Relaxed surfaces of RbNb5O13 (P2/c)

Miller indices refer to the conventional cell with roughly a = 8.9 Å, b = 5.7 Å, c = 10.8 Å, beta = 103.9°. A slab's termination, or an adsorbate's site, needn't be the most stable one. Unless it was free, the lattice is the bulk crystal's, which may come from another functional.

A (111) slab (30 Nb, 78 O and 6 Rb atoms), relaxed in r2SCAN with the first 58 atoms held:
114
Lattice="10.3831 0 0 1.2862 12.1329 0 0 0 30.5008" pbc="T T F"
Nb 6.166 8.513 12.18
Nb 6.948 4.99 12.339
O 1.68 8.396 12.25
O 9.747 11.792 12.723
O 2.2 11.29 12.771
O 5.797 0.406 12.906
O 6.379 3.231 12.895
Nb 3.806 5.646 12.859
Nb 4.913 1.99 12.962
O 3.471 3.791 13.131
O 3.006 1.065 13.217
Nb 1.564 2.867 13.387
O 0.68 4.45 13.443
O 10.481 1.625 13.454
Nb 3.957 11.343 13.49
O 8.4 5.198 13.625
O 5.564 5.699 13.577
Nb 11.198 11.999 14.01
O 6.083 8.594 14.098
O 2.847 6.53 14.246
Nb 1.597 8.476 14.168
O 10.545 7.083 14.254
O 3.353 9.296 14.383
O 10.952 9.951 14.41
Rb 8.107 10.562 14.825
O 4.733 2.172 14.948
Nb 9.878 5.425 14.878
O 5.168 10.987 14.909
O 2.513 11.855 15.224
O 2.012 2.706 15.277
O 8.888 0.257 15.553
O 9.74 3.574 15.592
Nb 5.03 9.136 15.623
Rb 6.801 3.999 15.675
O 3.956 4.61 16.091
O 1.172 5.265 16.118
O 4.363 7.478 16.247
Nb 2.927 6.085 16.333
O 1.678 8.031 16.255
O 8.825 5.968 16.402
Nb 3.71 2.562 16.491
O 9.344 8.862 16.923
O 6.508 9.364 16.875
O 3.14 0.803 17.047
Nb 0.568 3.218 17.011
O 3.845 10.111 17.058
Nb 2.961 11.694 17.114
O 0.232 1.363 17.283
O 11.437 10.77 17.37
Nb 8.708 0.438 17.539
O 7.824 2.022 17.595
Nb 11.102 8.915 17.642
O 8.529 11.33 17.606
O 2.325 3.271 17.73
O 5.161 2.769 17.778
Nb 7.96 9.571 18.162
Nb 8.742 6.048 18.321
O 2.845 6.165 18.251
Rb 7.711 11.772 7.757
O 7.417 2.472 8.133
O 4.609 2.006 8.802
O 5.453 4.536 8.76
O 3.644 7.007 9.077
O 5.481 10.491 9.087
O 2.696 3.991 9.165
Nb 6.36 2.788 9.449
O 2.288 0.5 9.598
Nb 4.052 5.328 9.628
O 0.84 7.405 9.712
O 2.773 9.607 9.747
Nb 3.015 2.254 9.907
O 9.247 10.921 9.96
Nb 4.098 10.856 10.067
O 6.708 1.13 10.463
Rb 10.342 4.851 10.476
Nb 2.305 7.848 10.497
O 7.407 4.123 10.711
O 4.41 2.418 11.163
O 5.079 5.228 11.259
O 2.685 5.945 11.267
Nb 8.439 11.591 11.34
O 1.812 2.659 11.401
O 4.497 7.95 11.692
O 7.318 9.981 11.711
O 7.157 6.994 11.826
O 4.759 10.634 11.89
O 10.149 3.927 18.61
O 7.751 7.568 18.675
O 7.59 4.58 18.79
O 10.411 6.611 18.809
O 2.713 11.902 19.099
Nb 6.469 2.97 19.161
O 1.84 8.617 19.234
O 9.829 9.334 19.242
O 9.212 0.01 19.338
O 7.501 10.438 19.79
O 6.914 1.299 20.038
Nb 2.22 6.713 20.003
Rb 4.566 9.71 20.025
Nb 0.427 3.705 20.434
O 5.661 3.64 20.541
Nb 0.223 0.175 20.594
O 1.752 4.954 20.754
O 3.684 7.156 20.789
O 0.951 1.929 20.903
Nb 10.856 9.233 20.873
Nb 8.548 11.773 21.052
O 1.828 10.57 21.335
O 9.427 4.07 21.414
O 0.881 7.554 21.424
O 9.013 0.423 21.698
O 9.455 10.025 21.741
O 7.491 12.09 22.367
Rb 7.197 2.789 22.744

A (111) slab (50 Nb, 130 O and 10 Rb atoms), relaxed in r2SCAN with the first 58 atoms held:
190
Lattice="10.3831 0 0 1.2862 12.1329 0 0 0 38.8055" pbc="T T F"
Nb 2.927 6.085 16.333
O 8.825 5.968 16.402
Nb 3.71 2.562 16.491
O 9.344 8.862 16.923
O 6.508 9.364 16.875
O 3.14 0.803 17.047
Nb 0.568 3.218 17.011
O 3.845 10.111 17.058
Nb 2.961 11.694 17.114
O 0.232 1.363 17.283
O 11.437 10.77 17.37
Nb 8.708 0.438 17.539
O 7.824 2.022 17.595
Nb 11.102 8.915 17.642
O 8.529 11.33 17.606
O 2.325 3.271 17.73
O 5.161 2.769 17.778
Nb 7.96 9.571 18.162
Nb 8.742 6.048 18.321
O 2.845 6.165 18.251
O 9.992 4.102 18.398
O 7.306 4.654 18.406
O 10.497 6.867 18.535
O 7.713 7.523 18.562
Nb 6.639 2.997 19.03
Rb 4.868 8.134 18.978
O 1.93 8.559 19.061
O 2.781 11.876 19.1
O 9.157 0.278 19.429
O 9.657 9.427 19.376
O 6.501 1.146 19.744
O 6.936 9.961 19.705
Rb 3.562 1.571 19.828
Nb 1.791 6.708 19.775
O 0.717 2.182 20.244
O 8.317 2.837 20.271
O 1.125 5.05 20.399
O 8.822 5.603 20.407
Nb 10.072 3.657 20.485
Nb 0.471 0.134 20.644
O 5.586 3.539 20.555
O 3.27 6.935 21.028
O 6.106 6.434 21.076
Nb 7.712 0.79 21.163
O 10.989 7.683 21.211
O 1.188 10.507 21.199
Nb 10.106 9.266 21.266
O 8.663 11.068 21.436
O 8.198 8.342 21.522
Nb 6.756 10.143 21.692
O 5.872 11.727 21.747
Nb 7.863 6.487 21.795
O 5.29 8.902 21.759
O 1.923 0.341 21.93
O 9.469 0.842 21.882
Nb 4.721 7.143 22.314
O 9.989 3.737 22.403
Nb 5.503 3.62 22.473
Rb 7.666 11.746 7.723
O 7.413 2.488 8.11
O 5.418 4.489 8.839
O 4.646 1.913 8.871
O 3.46 6.845 9.013
O 5.631 10.397 9.205
O 2.729 3.828 9.336
Nb 6.368 2.773 9.442
Nb 3.973 5.231 9.701
O 2.759 9.559 9.716
O 11.125 7.399 9.779
O 9.29 10.927 9.882
O 2.518 0.267 9.962
Nb 3.145 2.05 10.099
Nb 4.281 10.529 10.289
Nb 2.283 7.813 10.415
O 6.777 1.133 10.466
Rb 10.358 4.771 10.513
O 7.394 4.075 10.739
O 4.749 8.455 11.167
O 4.477 2.34 11.332
O 5.052 5.207 11.33
Nb 8.536 11.608 11.283
O 2.75 5.995 11.352
O 1.802 2.59 11.49
O 7.171 6.964 11.788
O 7.527 9.947 11.775
Nb 6.306 8.578 12.147
O 4.938 10.759 12.134
Nb 6.929 5.027 12.292
O 1.828 8.353 12.262
O 9.868 11.815 12.622
O 2.281 11.317 12.77
O 5.907 0.398 12.94
Nb 3.803 5.523 12.986
O 6.342 3.301 13.066
Nb 5.045 1.927 13.201
O 3.476 3.762 13.314
O 3.076 1.127 13.353
Nb 1.531 2.813 13.381
O 0.71 4.459 13.406
O 10.444 1.643 13.526
O 8.432 5.177 13.506
O 5.535 5.772 13.627
Nb 3.967 11.428 13.641
O 6.067 8.594 14.021
Nb 11.219 11.981 13.966
Nb 1.626 8.452 14.113
O 2.85 6.584 14.254
O 10.55 7.098 14.254
O 3.396 9.333 14.406
O 10.989 9.95 14.355
Nb 9.882 5.439 14.815
Rb 8.146 10.542 14.773
O 5.25 10.997 14.968
O 4.911 2.06 15.11
O 2.547 11.873 15.222
O 2.035 2.685 15.306
O 8.914 0.219 15.536
O 9.761 3.602 15.579
Nb 5.025 9.127 15.623
Rb 6.813 4.086 15.71
O 3.962 4.608 16.054
O 1.189 5.283 16.083
O 4.394 7.467 16.248
O 1.692 8.041 16.263
O 6.738 1.663 22.542
O 4.037 2.237 22.558
O 7.242 4.422 22.723
O 4.469 5.097 22.751
Rb 1.618 5.619 23.096
Nb 3.406 0.577 23.183
O 9.053 6.102 23.226
O 9.899 9.486 23.269
O 6.395 7.019 23.499
O 7.17 9.965 23.583
O 3.519 7.644 23.695
O 4.467 10.841 23.838
Nb 8.932 4.266 23.991
Rb 1.571 11.296 24.033
O 5.034 0.371 24.399
O 9.111 11.888 24.451
O 8.264 2.607 24.551
O 5.58 3.12 24.552
Nb 6.805 1.252 24.692
O 2.364 1.111 24.784
Nb 8.881 9.857 24.84
O 2.896 3.933 25.178
Nb 5.75 10.41 25.164
O 10.382 4.527 25.299
O 8.37 8.062 25.28
O 7.72 5.246 25.399
Nb 6.899 6.892 25.424
O 4.954 5.943 25.491
O 5.355 8.578 25.453
Nb 3.386 7.778 25.605
O 2.088 6.404 25.74
Nb 4.627 4.181 25.819
O 2.523 9.307 25.866
O 7.436 10.521 26.035
O 10.232 10.022 26.183
O 6.602 1.352 26.543
Nb 1.502 4.678 26.514
Nb 2.124 1.127 26.659
O 4.779 11.079 26.672
O 1.259 2.741 27.018
O 2.19 11.89 27.03
O 6.629 7.115 27.315
O 5.681 3.71 27.453
O 3.378 4.498 27.475
O 3.954 7.364 27.474
Nb 1.181 10.23 27.523
O 3.682 1.25 27.638
O 1.037 5.629 28.067
Rb 8.456 4.934 28.293
O 1.654 8.572 28.339
Nb 6.148 1.891 28.391
Nb 5.436 11.309 28.517
Nb 5.286 7.655 28.707
O 5.913 9.438 28.844
O 10.81 10.911 28.923
O 7.689 2.306 29.027
O 5.672 0.146 29.09
Nb 4.458 4.474 29.104
Nb 2.063 6.932 29.363
O 5.701 5.877 29.47
O 4.086 11.44 29.6
O 4.971 2.86 29.792
O 3.784 7.792 29.935
O 3.013 5.216 29.967
O 1.017 7.217 30.695
Rb 2.051 10.091 31.082

A (112) slab (40 Nb, 104 O and 8 Rb atoms), relaxed in r2SCAN with the first 72 atoms held:
152
Lattice="10.3831 0 0 4.5248 15.1416 0 0 0 30.1931" pbc="T T F"
O 8.461 0.934 12.24
O 5.251 6.639 12.204
O 6.086 10.598 12.261
O 3.4 11.128 12.42
O 5.797 1.603 12.62
Nb 13.116 9.362 12.566
O 2.595 7.387 12.745
Nb 4.836 12.491 12.72
O 9.322 12.623 12.685
Nb 2.671 0.293 12.854
Rb 10.04 7.772 12.942
O 3.006 2.151 13.101
Nb 4.913 3.111 13.108
O 6.591 13.22 13.151
Nb 6.948 6.167 13.332
O 6.379 4.323 13.384
O 14.191 13.843 13.357
Nb 9.912 0.781 13.534
O 10.481 2.625 13.482
O 7.195 8.246 13.509
O 4.411 8.869 13.715
Nb 1.564 3.837 13.758
O 3.471 4.796 13.765
Rb 11.346 14.317 13.924
Nb 3.806 6.655 14.012
Nb 6.166 9.598 14.146
O 8.407 14.702 14.121
O 11.063 5.345 14.246
O 12.063 9.466 14.181
Nb 8.269 12.727 14.3
O 7.602 10.962 14.445
O 8.4 6.013 14.626
O 4.916 11.491 14.605
O 1.227 0.309 14.662
O 5.564 6.509 14.718
O 8.888 0.733 15.125
O 4.733 2.741 15.068
O 2.012 3.165 15.531
O 12.583 12.107 15.476
O 2.847 7.124 15.589
O 9.747 12.602 15.567
O 10.545 7.654 15.748
Nb 9.878 5.888 15.893
O 7.083 13.271 15.948
Nb 11.98 9.017 16.047
O 6.083 9.149 16.012
O 9.74 3.913 16.072
Nb 3.957 11.961 16.181
Rb 6.801 4.298 16.269
O 4.293 13.819 16.428
Nb 6.2 14.778 16.435
O 3.353 9.747 16.478
O 3.14 0.849 16.711
Nb 3.71 2.693 16.659
O 10.952 10.37 16.684
O 3.956 4.772 16.836
O 11.768 14.293 16.809
Nb 11.198 12.449 16.861
O 11.555 5.395 17.042
Nb 8.708 0.363 17.085
O 10.615 1.323 17.092
Nb 10.951 3.181 17.339
Rb 8.107 10.843 17.251
O 5.168 11.229 17.448
O 8.825 5.992 17.508
Nb 2.927 6.124 17.473
O 7.824 1.871 17.573
Nb 5.03 9.253 17.627
O 4.363 7.488 17.773
O 12.061 8.017 17.932
O 5.161 2.539 17.954
O 12.896 11.977 17.989
O 6.609 3.519 7.283
Rb 9.309 2.527 7.878
O 7.98 7.31 7.857
O 4.748 12.816 7.877
O 10.947 9.546 8.383
O 4.373 0.894 8.502
O 6.208 14.882 8.746
O 4.252 4.029 8.823
Nb 6.188 4.018 8.873
Rb 13.246 11.107 8.918
O 8.052 4.834 9.229
O 6.118 10.989 9.195
Nb 5.867 13.02 9.171
O 5.844 6.067 9.366
O 8.361 0.489 9.505
Nb 2.983 0.856 9.501
Nb 7.911 6.7 9.458
O 2.169 2.581 9.613
O 7.961 12.991 9.709
O 6.608 2.532 10.049
Nb 10.283 9.529 9.97
O 3.127 6.166 10.079
O 9.472 7.828 10.115
O 10.575 11.658 10.135
O 6.549 8.185 10.207
Nb 2.982 4.222 10.295
Nb 4.683 7.137 10.527
Nb 6.686 9.99 10.603
O 8.486 10.292 10.669
Nb 7.238 0.899 10.76
O 4.078 8.891 10.807
O 4.921 12.898 10.823
Nb 9.481 12.949 10.782
O 10.661 14.412 10.766
O 3.566 0.063 11.198
O 11.705 9.406 11.279
O 4.423 3.829 11.371
O 1.796 4.242 11.808
O 7.816 6.243 11.753
O 0.938 0.404 12.131
O 2.301 3.07 18.062
O 10.331 12.373 18.44
O 5.967 14.373 18.385
O 13.724 14.787 18.822
O 6.442 9.209 18.914
O 10.056 3.411 18.995
Nb 6.384 2.575 19.433
O 7.486 4.204 19.427
O 2.843 5.718 19.37
Nb 8.666 5.667 19.411
O 3.685 9.724 19.386
O 9.66 8.324 19.524
Nb 11.46 8.626 19.59
Nb 13.463 11.478 19.666
Nb 4.782 14.393 19.899
O 11.598 10.43 19.986
O 7.014 0.941 20.144
O 7.571 6.958 20.058
O 8.675 10.787 20.078
O 4.637 12.45 20.114
Nb 7.863 9.086 20.223
O 10.185 5.624 20.484
O 1.069 0.893 20.58
Nb 10.638 2.618 20.692
O 5.261 2.985 20.688
Nb 10.235 11.915 20.735
O 12.302 12.549 20.827
Nb 1.897 5.596 21.022
O 12.028 7.626 20.998
O 10.095 13.781 20.964
Rb 4.901 7.508 21.275
Nb 11.959 14.597 21.32
O 1.555 3.733 21.447
O 13.894 14.586 21.37
O 9.249 2.58 21.691
O 7.199 9.069 21.811
Rb 4.313 0.947 22.315
O 3.016 5.8 22.316
O 10.167 11.306 22.336
O 11.537 15.096 22.91
